Relaxed surfaces of La2Pt6Al (R-3m)

Miller indices refer to the conventional cell with roughly a = 5.4 Å, c = 39.5 Å. A slab's termination, or an adsorbate's site, needn't be the most stable one. Unless it was free, the lattice is the bulk crystal's, which may come from another functional.

A (01-18) slab (8 Al, 16 La and 48 Pt atoms), relaxed in r2SCAN with the first 27 atoms held:
72
Lattice="5.5006 0 0 0 18.2189 0 0 0 28.9441" pbc="T T F"
Pt 2.75 14.487 12.174
La 0 3.237 12.307
Pt 2.75 17.118 12.505
Al 0 8.081 12.589
Pt 2.75 1.612 12.942
Pt 0 10.721 12.942
Al 0 13.361 13.295
Pt 2.75 4.325 13.379
La 0 18.206 13.577
Pt 2.75 6.956 13.71
Pt 1.367 15.447 14.223
Pt 4.134 15.447 14.223
La 2.75 12.112 14.295
Pt 1.375 9.061 14.649
Pt 4.125 9.061 14.649
La 0 6.009 15.004
Pt 1.383 2.674 15.076
Pt 4.117 2.674 15.076
Pt 0 11.165 15.589
La 2.75 18.134 15.722
Pt 0 13.796 15.92
Al 2.75 4.76 16.004
Pt 2.75 7.4 16.357
Pt 0 16.509 16.357
Al 2.75 10.04 16.709
Pt 0 1.003 16.794
La 2.75 14.885 16.992
Pt 1.379 15.596 8.223
Pt 4.121 15.596 8.223
La 0 12.838 8.313
Pt 1.406 9.328 8.37
Pt 4.095 9.328 8.37
La 2.75 6.702 8.836
Pt 0 17.842 8.754
Al 2.75 17.588 8.973
Al 2.75 11.262 9.105
Pt 0 2.342 9.324
Pt 2.75 13.654 9.321
Pt 0 4.941 9.524
Pt 0 7.675 9.997
La 2.75 3.212 10.065
Pt 0 10.335 10.326
Pt 1.383 0.542 10.837
Pt 4.117 0.542 10.837
La 0 15.695 10.854
Pt 1.379 12.399 11.3
Pt 4.121 12.399 11.3
Pt 1.374 6.008 11.646
Pt 4.126 6.008 11.646
La 2.75 9.345 11.611
Pt 0 3.654 17.107
Pt 1.374 12.104 17.661
Pt 4.126 12.104 17.661
La 0 8.76 17.758
La 2.75 2.591 18.106
Pt 1.371 5.695 18.085
Pt 4.129 5.695 18.085
Pt 1.38 17.701 18.539
Pt 4.12 17.701 18.539
Pt 2.75 7.783 18.964
La 0 15.002 19.201
Pt 2.75 10.435 19.325
Al 0 1.416 19.748
Pt 2.75 13.157 19.791
Pt 2.75 15.762 19.843
Pt 0 3.987 19.852
Pt 2.75 1.093 20.249
Al 0 6.673 20.197
La 0 11.426 20.452
La 2.75 5.167 20.784
Pt 1.325 8.722 20.904
Pt 4.175 8.722 20.904
